Relaxed crystal structures

Na2CaTiO4 (I-42m), relaxed in r2SCAN:
{"group": "I-42m", "cell": {"a": 4.946, "c": 10.012}, "sites": [["Na", "4d", 0, 0.5, 0.25], ["Ca", "2a", 0, 0, 0], ["Ti", "2b", 0, 0, 0.5], ["O", "8i", 0.2144, 0.2144, 0.3955]]}

Na2CaHfO4 (C2), relaxed in r2SCAN:
{"group": "C2", "cell": {"a": 6.332, "b": 6.33, "c": 5.973, "beta": 122.05}, "sites": [["Hf", "2a", 0, 0.02, 0], ["Na", "2a", 0, 0.5083, 0], ["Ca", "2b", 0, 0.2475, 0.5], ["Na", "2b", 0, 0.7478, 0.5], ["O", "4c", 0.2002, 0.9947, 0.4002], ["O", "4c", 0.7694, 0.2457, 0.0187]]}

Na2CaHfO4 (Cm), relaxed in r2SCAN:
{"group": "Cm", "cell": {"a": 11.139, "b": 4.406, "c": 4.511, "beta": 113.84}, "sites": [["Na", "2a", 0, 0, 0], ["Na", "2a", 0.2776, 0, 0.7643], ["Ca", "2a", 0.4987, 0, 0.4973], ["Hf", "2a", 0.7428, 0, 0.2147], ["O", "2a", 0.2529, 0, 0.2433], ["O", "2a", 0.5418, 0, 0.0442], ["O", "2a", 0.7341, 0, 0.7499], ["O", "2a", 0.9406, 0, 0.4451]]}

NaCa2ScO4 (Fmm2), relaxed in r2SCAN:
{"group": "Fmm2", "cell": {"a": 6.567, "b": 9.499, "c": 6.575}, "sites": [["Sc", "4a", 0, 0, 0.02], ["Na", "4a", 0, 0, 0.4986], ["Ca", "8b", 0.25, 0.25, 0.2454], ["O", "8c", 0, 0.2178, 0.9926], ["O", "8d", 0.2359, 0, 0.2315]]}

LiCa2ScO4 (I4/mmm), relaxed in r2SCAN:
{"group": "I4/mmm", "cell": {"a": 4.507, "c": 9.618}, "sites": [["Li", "2a", 0, 0, 0], ["Ca", "4d", 0, 0.5, 0.25], ["Sc", "2b", 0, 0, 0.5], ["O", "4c", 0, 0.5, 0], ["O", "4e", 0, 0, 0.2849]]}

LiCa2ScO4 (C2), relaxed in r2SCAN:
{"group": "C2", "cell": {"a": 6.522, "b": 6.523, "c": 5.572, "beta": 125.81}, "sites": [["Li", "2a", 0, 0, 0], ["Ca", "2a", 0, 0.5204, 0], ["Ca", "2b", 0, 0.7672, 0.5], ["Sc", "2b", 0, 0.2563, 0.5], ["O", "4c", 0.2341, 0.0306, 0.4916], ["O", "4c", 0.2353, 0.2828, 0.9538]]}

Na2CaZrO4 (P1), relaxed in r2SCAN:
{"group": "P1", "cell": {"a": 4.535, "b": 4.461, "c": 5.972, "alpha": 111.91, "beta": 112.25, "gamma": 89.99}, "sites": [["Na", "1a", 0, 0, 0], ["Na", "1a", 0.7596, 0.2766, 0.5425], ["Ca", "1a", 0.4977, 0.4976, 0.9971], ["Zr", "1a", 0.2182, 0.7564, 0.4889], ["O", "1a", 0.2466, 0.2483, 0.5098], ["O", "1a", 0.0439, 0.5396, 0.0821], ["O", "1a", 0.751, 0.7391, 0.4707], ["O", "1a", 0.449, 0.9422, 0.8895]]}

Na2CaZrO4 (P1), relaxed in PBE0:
{"group": "P1", "cell": {"a": 4.54, "b": 4.45, "c": 6.006, "alpha": 111.75, "beta": 112.19, "gamma": 89.98}, "sites": [["Na", "1a", 0, 0, 0], ["Na", "1a", 0.7578, 0.2786, 0.5429], ["Ca", "1a", 0.4977, 0.4973, 0.9971], ["Zr", "1a", 0.2141, 0.7598, 0.4884], ["O", "1a", 0.2459, 0.2469, 0.5111], ["O", "1a", 0.0472, 0.5416, 0.087], ["O", "1a", 0.7526, 0.7392, 0.4681], ["O", "1a", 0.4471, 0.9387, 0.884]]}

KCa2YO4 (Fmm2), relaxed in r2SCAN:
{"group": "Fmm2", "cell": {"a": 6.911, "b": 9.884, "c": 6.903}, "sites": [["Y", "4a", 0, 0, 0.016], ["K", "4a", 0, 0, 0.5105], ["Ca", "8b", 0.25, 0.25, 0.2549], ["O", "8c", 0, 0.2243, 1], ["O", "8d", 0.2397, 0, 0.2485]]}
